Relaxed structures from a DFT study of interstitial N at the 90° Shockley partial in Si (Fd-3m)

They can include metastable forms and reference structures, such as a clean host or a free molecule. Learned potentials proposed many of the starting structures, and made any amorphous part.

The defect in the dipole's cell (NSi576, net moment 1 μB), relaxed in r2SCAN:
577
Lattice="18.8602 -18.9094 0.0129 21.0645 18.9094 -0.0214 0 0 15.3992" pbc="T T T"
Si 19.632 -16.151 0.028
Si 21.821 -15.353 0.025
Si 15.066 -12.991 0.024
Si 21.73 -12.998 0.017
Si 17.289 -12.2 0.023
Si 23.914 -12.176 0.012
Si 10.55 -9.855 0.023
Si 17.263 -9.833 0.016
Si 23.884 -9.839 0.005
Si 19.489 -9.05 0.012
Si 19.524 -6.688 0.011
Si 28.302 -6.021 0.001
Si 8.257 -5.88 0.015
Si 15.073 -5.891 0.007
Si 21.754 -5.899 0.005
Si 34.777 -3.614 0.004
Si 8.183 -3.508 0.003
Si 15.173 -3.526 0.004
Si 21.868 -3.539 0.005
Si 30.505 -3.009 0.042
Si 3.672 -2.756 0.027
Si 17.449 -2.753 0.003
Si 17.752 -0.404 0.011
Si 36.622 -0.412 0.02
Si 1.072 0.396 0.045
Si 34.372 0.367 0.002
Si 20.269 2.748 0.004
Si 33.989 2.724 0.034
Si 7.338 2.789 0.004
Si 13.747 2.893 0.014
Si 22.521 3.542 0.005
Si 15.957 3.604 0.004
Si 36.209 3.551 0.018
Si 29.373 5.824 0.028
Si 16.017 5.939 0.006
Si 22.622 5.901 0.004
Si 18.227 6.711 0.002
Si 24.867 6.676 0.009
Si 31.614 6.654 0.009
Si 24.894 9.044 0.006
Si 18.246 9.058 0.005
Si 13.843 9.827 0.019
Si 27.128 9.831 0.019
Si 20.453 9.851 0
Si 13.813 12.161 0.046
Si 20.416 12.207 0.001
Si 27.101 12.207 0.006
Si 16.002 12.955 -0.005
Si 22.625 12.996 0.001
Si 22.528 15.354 0.002
Si 18.077 16.139 0.004
Si 3.34 -0.398 0.09
Si 7.628 0.427 0.076
Si 29.351 3.42 0.057
Si 30.579 -0.709 0.194
Si 13.353 0.611 0.262
Si 11.138 0.615 1.255
N 31.481 -0.325 1.662
Si 11.721 -3.421 1.808
Si 27.917 -0.46 1.83
Si 10.58 2.865 1.759
Si 18.421 -12.984 1.945
Si 25.023 -12.962 1.923
Si 13.907 -12.232 1.95
Si 20.629 -12.196 1.94
Si 13.899 -9.845 1.937
Si 20.599 -9.838 1.934
Si 27.185 -9.824 1.902
Si 16.139 -9.051 1.943
Si 29.406 -9.102 1.922
Si 9.432 -9.034 1.949
Si 22.809 -9.04 1.932
Si 29.397 -6.783 1.925
Si 16.172 -6.677 1.942
Si 22.844 -6.686 1.928
Si 9.435 -6.631 1.935
Si 18.42 -5.901 1.936
Si 25.063 -5.904 1.917
Si 11.688 -5.819 1.873
Si 18.528 -3.539 1.937
Si 25.175 -3.545 1.915
Si 27.413 -2.797 1.927
Si 33.706 -2.846 1.94
Si 14.06 -2.698 1.908
Si 20.781 -2.748 1.924
Si 33.217 -0.54 1.854
Si 21.069 -0.398 1.91
Si 23.349 0.387 1.856
Si 37.687 0.407 1.93
Si 23.636 2.738 1.916
Si 4.072 2.76 1.939
Si 16.972 2.756 1.933
Si 19.199 3.547 1.93
Si 25.932 3.483 1.913
Si 6.225 3.605 1.908
Si 12.714 3.728 1.919
Si 32.734 5.838 1.938
Si 19.3 5.902 1.927
Si 25.996 5.863 1.921
Si 12.736 6.034 1.927
Si 14.95 6.739 1.93
Si 21.524 6.698 1.927
Si 8.342 6.763 1.86
Si 28.269 9.032 1.941
Si 14.951 9.067 1.938
Si 21.555 9.058 1.927
Si 23.78 9.846 1.928
Si 17.148 9.851 1.927
Si 17.107 12.196 1.927
Si 23.752 12.212 1.928
Si 19.3 12.992 1.925
Si 25.975 13.011 1.931
Si 19.197 15.343 1.923
Si 21.384 16.144 1.923
Si 21.063 18.503 1.935
Si 16.315 -16.14 1.955
Si 18.518 -15.342 1.953
Si 31.575 -5.969 1.995
Si 31.529 -3.63 2.048
Si 4.828 -3.533 1.955
Si 7.053 -2.705 1.961
Si 14.535 -0.372 2.008
Si 4.473 0.414 2.009
Si 16.755 0.402 1.957
Si 32.75 3.438 1.96
Si 28.256 6.631 1.963
Si 6.787 -0.339 2.111
Si 30.421 2.71 2.07
Si 30.135 0.396 2.533
Si 11.236 -0.341 3.464
Si 26.639 0.34 3.697
Si 9.469 3.68 3.695
Si 26.09 -9.071 3.835
Si 26.096 -6.743 3.844
Si 12.794 -6.623 3.829
Si 28.312 -6.044 3.849
Si 21.867 -3.543 3.841
Si 24.098 -2.753 3.831
Si 10.659 -2.646 3.756
Si 24.381 -0.403 3.787
Si 36.581 -0.409 3.819
Si 34.289 0.371 3.766
Si 20.28 2.749 3.85
Si 13.688 2.781 3.825
Si 22.532 3.54 3.839
Si 22.633 5.904 3.845
Si 9.45 6.004 3.762
Si 18.209 6.689 3.849
Si 24.88 6.682 3.842
Si 11.644 6.767 3.848
Si 18.235 9.041 3.847
Si 24.911 9.059 3.846
Si 20.407 12.196 3.849
Si 22.615 12.986 3.85
Si 22.511 15.343 3.847
Si 18.089 16.147 3.845
Si 19.642 -16.144 3.877
Si 21.829 -15.342 3.875
Si 15.071 -12.996 3.87
Si 21.733 -12.991 3.865
Si 17.293 -12.204 3.869
Si 23.925 -12.195 3.857
Si 10.549 -9.856 3.873
Si 23.891 -9.852 3.853
Si 17.267 -9.84 3.863
Si 19.492 -9.054 3.859
Si 12.779 -9.021 3.854
Si 19.528 -6.694 3.855
Si 15.057 -5.864 3.865
Si 21.753 -5.899 3.85
Si 8.32 -5.799 3.869
Si 28.335 -3.737 3.858
Si 34.791 -3.603 3.874
Si 15.132 -3.489 3.869
Si 8.308 -3.385 3.858
Si 3.648 -2.765 3.87
Si 17.427 -2.74 3.862
Si 3.324 -0.405 3.877
Si 17.733 -0.392 3.916
Si 1.089 0.405 3.856
Si 13.435 0.425 3.9
Si 20.006 0.397 3.863
Si 27.011 2.685 3.868
Si 33.995 2.734 3.861
Si 7.294 2.891 3.858
Si 36.218 3.549 3.855
Si 15.905 3.553 3.853
Si 29.359 5.844 3.928
Si 15.995 5.905 3.853
Si 31.611 6.653 3.87
Si 11.638 9.086 3.852
Si 13.85 9.827 3.863
Si 20.443 9.839 3.851
Si 27.15 9.864 3.857
Si 13.827 12.155 3.883
Si 27.144 12.256 3.85
Si 16.009 12.964 3.86
Si 30.456 -2.849 4.02
Si 29.327 3.451 4.005
Si 7.701 0.601 4.127
Si 29.915 -0.618 4.678
Si 9.906 0.605 5.126
Si 27.683 -0.612 5.543
Si 10.446 2.849 5.628
Si 11.71 -3.429 5.742
Si 23.342 0.4 5.732
Si 37.703 0.401 5.737
Si 8.357 6.745 5.711
Si 16.302 -16.148 5.803
Si 18.509 -15.352 5.803
Si 18.414 -12.993 5.797
Si 25.022 -12.946 5.796
Si 13.944 -12.196 5.795
Si 20.623 -12.205 5.792
Si 13.917 -9.821 5.777
Si 20.589 -9.85 5.787
Si 27.195 -9.831 5.755
Si 22.796 -9.059 5.778
Si 29.401 -9.07 5.788
Si 9.428 -9.037 5.798
Si 16.153 -9.041 5.785
Si 16.184 -6.674 5.779
Si 22.818 -6.713 5.777
Si 29.4 -6.749 5.794
Si 9.432 -6.637 5.792
Si 31.602 -5.999 5.829
Si 18.43 -5.9 5.778
Si 25.029 -5.944 5.768
Si 11.681 -5.825 5.767
Si 25.089 -3.609 5.769
Si 4.813 -3.549 5.785
Si 18.541 -3.542 5.773
Si 27.297 -2.9 5.759
Si 33.707 -2.789 5.794
Si 7.023 -2.707 5.775
Si 14.021 -2.693 5.817
Si 20.794 -2.747 5.767
Si 21.093 -0.399 5.769
Si 33.434 -0.423 5.772
Si 4.312 0.408 5.828
Si 16.598 0.407 5.84
Si 16.961 2.749 5.779
Si 4.077 2.773 5.787
Si 23.611 2.751 5.771
Si 19.196 3.539 5.771
Si 25.885 3.518 5.768
Si 32.863 3.526 5.812
Si 6.234 3.629 5.802
Si 12.661 3.579 5.752
Si 12.705 5.924 5.758
Si 19.298 5.899 5.773
Si 25.978 5.889 5.775
Si 32.786 5.897 5.791
Si 14.916 6.697 5.775
Si 21.526 6.688 5.77
Si 28.226 6.68 5.816
Si 14.934 9.038 5.783
Si 21.555 9.049 5.772
Si 28.255 9.062 5.793
Si 17.142 9.818 5.773
Si 23.78 9.834 5.773
Si 17.114 12.161 5.769
Si 23.747 12.2 5.771
Si 19.3 12.988 5.773
Si 25.968 12.996 5.773
Si 19.205 15.345 5.77
Si 21.394 16.147 5.773
Si 21.103 18.512 5.762
Si 31.582 -3.675 5.878
Si 6.522 -0.373 5.887
Si 14.274 -0.333 5.945
Si 30.643 2.693 5.911
Si 31.265 0.391 6.25
Si 9.81 -0.373 7.313
Si 26.742 0.34 7.529
Si 10.407 -2.679 7.6
Si 24.438 -0.408 7.629
Si 9.464 3.671 7.587
Si 9.442 5.994 7.638
Si 19.641 -16.147 7.728
Si 21.828 -15.347 7.725
Si 15.073 -12.99 7.724
Si 21.738 -12.99 7.717
Si 17.294 -12.198 7.723
Si 23.923 -12.162 7.712
Si 10.549 -9.854 7.724
Si 17.263 -9.833 7.716
Si 23.899 -9.821 7.705
Si 12.785 -9.045 7.703
Si 19.488 -9.05 7.711
Si 26.107 -9.041 7.68
Si 12.815 -6.66 7.678
Si 19.52 -6.689 7.709
Si 26.128 -6.701 7.692
Si 8.256 -5.878 7.715
Si 15.072 -5.891 7.706
Si 21.747 -5.901 7.702
Si 28.341 -5.936 7.711
Si 28.388 -3.59 7.716
Si 34.81 -3.635 7.691
Si 8.181 -3.506 7.703
Si 15.173 -3.526 7.702
Si 21.852 -3.542 7.701
Si 3.673 -2.757 7.726
Si 17.449 -2.752 7.699
Si 24.085 -2.753 7.689
Si 17.756 -0.404 7.705
Si 36.728 -0.409 7.693
Si 1.084 0.399 7.746
Si 20 0.398 7.68
Si 34.52 0.372 7.663
Si 20.268 2.748 7.7
Si 27.023 2.697 7.665
Si 34.019 2.711 7.736
Si 7.337 2.789 7.703
Si 13.749 2.891 7.713
Si 22.517 3.541 7.698
Si 15.959 3.602 7.701
Si 36.227 3.554 7.721
Si 29.36 5.843 7.725
Si 16.019 5.938 7.699
Si 22.62 5.901 7.701
Si 11.647 6.733 7.677
Si 18.229 6.71 7.699
Si 24.865 6.675 7.703
Si 31.608 6.655 7.711
Si 24.892 9.044 7.704
Si 11.645 9.054 7.682
Si 18.248 9.056 7.701
Si 13.85 9.817 7.712
Si 20.456 9.848 7.698
Si 27.124 9.838 7.719
Si 13.829 12.149 7.738
Si 20.418 12.204 7.698
Si 27.098 12.212 7.706
Si 16.02 12.939 7.689
Si 22.627 12.994 7.699
Si 22.529 15.353 7.699
Si 18.104 16.135 7.699
Si 30.602 -2.852 7.837
Si 3.346 -0.397 7.79
Si 7.624 0.427 7.777
Si 29.329 3.447 7.752
Si 13.356 0.609 7.961
Si 31.16 -0.619 8.389
Si 11.14 0.613 8.953
Si 33.344 -0.61 9.42
Si 11.722 -3.419 9.508
Si 10.581 2.863 9.458
Si 18.423 -12.986 9.645
Si 25.022 -12.963 9.623
Si 13.896 -12.25 9.646
Si 20.629 -12.197 9.64
Si 13.892 -9.857 9.635
Si 20.597 -9.841 9.633
Si 27.185 -9.827 9.6
Si 16.132 -9.059 9.642
Si 29.404 -9.108 9.616
Si 9.43 -9.032 9.649
Si 22.804 -9.044 9.631
Si 29.399 -6.789 9.618
Si 16.167 -6.683 9.642
Si 22.832 -6.694 9.626
Si 9.434 -6.629 9.635
Si 18.414 -5.905 9.635
Si 25.047 -5.913 9.615
Si 11.688 -5.818 9.572
Si 25.135 -3.561 9.614
Si 18.519 -3.541 9.636
Si 33.751 -2.904 9.636
Si 27.35 -2.791 9.636
Si 14.063 -2.698 9.608
Si 20.769 -2.75 9.623
Si 21.051 -0.398 9.61
Si 27.584 -0.431 9.553
Si 23.319 0.392 9.56
Si 37.715 0.406 9.639
Si 23.623 2.741 9.615
Si 4.071 2.76 9.641
Si 16.974 2.757 9.633
Si 32.73 3.389 9.645
Si 19.202 3.545 9.63
Si 25.914 3.492 9.614
Si 6.223 3.604 9.608
Si 12.716 3.724 9.617
Si 32.719 5.806 9.631
Si 19.3 5.902 9.627
Si 25.989 5.87 9.622
Si 12.739 6.03 9.623
Si 14.954 6.729 9.625
Si 21.526 6.695 9.628
Si 8.341 6.761 9.558
Si 28.264 9.04 9.641
Si 14.959 9.054 9.63
Si 21.554 9.056 9.628
Si 17.154 9.845 9.627
Si 23.78 9.844 9.629
Si 17.116 12.188 9.628
Si 23.75 12.21 9.629
Si 19.307 12.987 9.626
Si 25.973 13.011 9.633
Si 19.207 15.338 9.624
Si 21.392 16.143 9.625
Si 21.082 18.503 9.642
Si 16.326 -16.143 9.656
Si 18.525 -15.343 9.654
Si 31.594 -6.033 9.699
Si 4.826 -3.532 9.657
Si 7.051 -2.705 9.662
Si 14.542 -0.371 9.708
Si 4.466 0.412 9.715
Si 16.764 0.402 9.657
Si 30.377 2.655 9.73
Si 28.247 6.643 9.661
Si 31.582 -3.712 9.752
Si 6.783 -0.339 9.814
Si 29.769 0.349 9.954
Si 11.239 -0.341 11.164
Si 34.269 0.338 11.423
Si 9.468 3.676 11.393
Si 26.085 -9.079 11.532
Si 26.086 -6.753 11.538
Si 12.794 -6.626 11.528
Si 28.301 -6.057 11.535
Si 21.743 -5.906 11.549
Si 28.322 -3.751 11.534
Si 21.845 -3.55 11.543
Si 24.069 -2.761 11.533
Si 10.659 -2.646 11.456
Si 24.302 -0.406 11.518
Si 36.569 -0.416 11.507
Si 26.52 0.362 11.469
Si 33.986 2.706 11.543
Si 13.69 2.782 11.525
Si 22.533 3.538 11.547
Si 36.208 3.535 11.547
Si 22.633 5.903 11.549
Si 9.449 5.999 11.459
Si 24.88 6.681 11.548
Si 11.644 6.759 11.544
Si 11.639 9.076 11.545
Si 24.91 9.059 11.55
Si 18.101 16.144 11.548
Si 19.639 -16.147 11.582
Si 21.826 -15.345 11.577
Si 15.063 -13.008 11.566
Si 21.73 -12.995 11.565
Si 17.286 -12.212 11.566
Si 23.922 -12.2 11.557
Si 10.547 -9.862 11.568
Si 23.886 -9.857 11.552
Si 17.261 -9.847 11.562
Si 19.486 -9.06 11.558
Si 12.777 -9.025 11.552
Si 19.519 -6.7 11.554
Si 15.057 -5.866 11.565
Si 8.32 -5.799 11.569
Si 34.81 -3.617 11.59
Si 15.133 -3.489 11.57
Si 8.308 -3.384 11.558
Si 3.646 -2.765 11.574
Si 17.428 -2.74 11.566
Si 3.317 -0.406 11.588
Si 17.738 -0.391 11.622
Si 1.078 0.401 11.576
Si 13.438 0.425 11.599
Si 20.013 0.397 11.576
Si 20.281 2.749 11.554
Si 26.985 2.695 11.573
Si 7.294 2.889 11.558
Si 15.907 3.553 11.554
Si 29.353 5.837 11.612
Si 15.995 5.905 11.555
Si 31.607 6.644 11.561
Si 18.21 6.689 11.552
Si 18.235 9.04 11.552
Si 13.86 9.792 11.561
Si 20.444 9.839 11.554
Si 27.149 9.863 11.561
Si 13.847 12.108 11.581
Si 20.407 12.196 11.555
Si 27.144 12.255 11.553
Si 16.016 12.95 11.563
Si 22.614 12.986 11.553
Si 22.51 15.343 11.552
Si 30.461 -2.898 11.665
Si 29.312 3.443 11.668
Si 7.701 0.599 11.828
Si 29.883 -0.646 12.093
Si 9.907 0.605 12.825
Si 27.719 -0.631 13.204
Si 10.446 2.849 13.327
Si 11.711 -3.43 13.441
Si 27.287 -2.915 13.436
Si 33.388 -0.438 13.442
Si 8.354 6.736 13.409
Si 16.285 -16.155 13.504
Si 18.496 -15.359 13.503
Si 18.407 -12.999 13.496
Si 25.019 -12.951 13.495
Si 13.94 -12.2 13.49
Si 20.616 -12.211 13.491
Si 20.583 -9.855 13.485
Si 13.916 -9.824 13.475
Si 27.189 -9.843 13.451
Si 22.791 -9.065 13.476
Si 29.397 -9.089 13.478
Si 9.429 -9.041 13.495
Si 16.152 -9.043 13.484
Si 29.39 -6.773 13.477
Si 16.184 -6.676 13.479
Si 22.811 -6.718 13.474
Si 9.433 -6.64 13.49
Si 25.02 -5.952 13.463
Si 31.6 -6.048 13.505
Si 18.43 -5.902 13.48
Si 11.681 -5.827 13.466
Si 31.575 -3.737 13.519
Si 4.813 -3.55 13.487
Si 25.079 -3.614 13.459
Si 18.541 -3.543 13.478
Si 33.681 -2.801 13.487
Si 7.023 -2.708 13.476
Si 14.021 -2.693 13.518
Si 20.793 -2.749 13.477
Si 21.094 -0.4 13.495
Si 4.313 0.407 13.532
Si 16.599 0.408 13.544
Si 23.344 0.398 13.484
Si 37.641 0.389 13.46
Si 23.615 2.75 13.482
Si 4.075 2.77 13.489
Si 16.961 2.75 13.482
Si 19.196 3.54 13.475
Si 25.889 3.519 13.486
Si 32.853 3.52 13.492
Si 6.233 3.625 13.502
Si 12.66 3.58 13.452
Si 12.704 5.924 13.458
Si 19.298 5.899 13.476
Si 25.98 5.888 13.484
Si 32.783 5.892 13.482
Si 14.916 6.693 13.481
Si 21.526 6.688 13.474
Si 28.234 6.665 13.517
Si 14.935 9.033 13.494
Si 21.554 9.049 13.475
Si 28.259 9.051 13.493
Si 17.14 9.82 13.478
Si 23.78 9.834 13.476
Si 17.11 12.163 13.481
Si 23.747 12.199 13.474
Si 19.295 12.991 13.478
Si 25.968 12.995 13.476
Si 19.2 15.349 13.481
Si 21.389 16.147 13.48
Si 21.063 18.508 13.477
Si 6.523 -0.374 13.589
Si 14.274 -0.333 13.646
Si 30.624 2.706 13.562
Si 31.197 0.393 13.654
Si 9.812 -0.373 15.012
Si 10.407 -2.68 15.299
Si 26.877 0.309 15.255
Si 9.464 3.673 15.287
Si 9.441 5.995 15.338
Si 26.088 -9.072 15.378
Si 12.787 -9.045 15.402
Si 12.816 -6.66 15.377
Si 26.093 -6.744 15.387
Si 28.313 -3.705 15.382
Si 24.107 -2.749 15.393
Si 24.518 -0.412 15.353
Si 19.995 0.398 15.393
Si 27.049 2.679 15.37
Si 11.646 6.735 15.378
Si 11.641 9.057 15.383
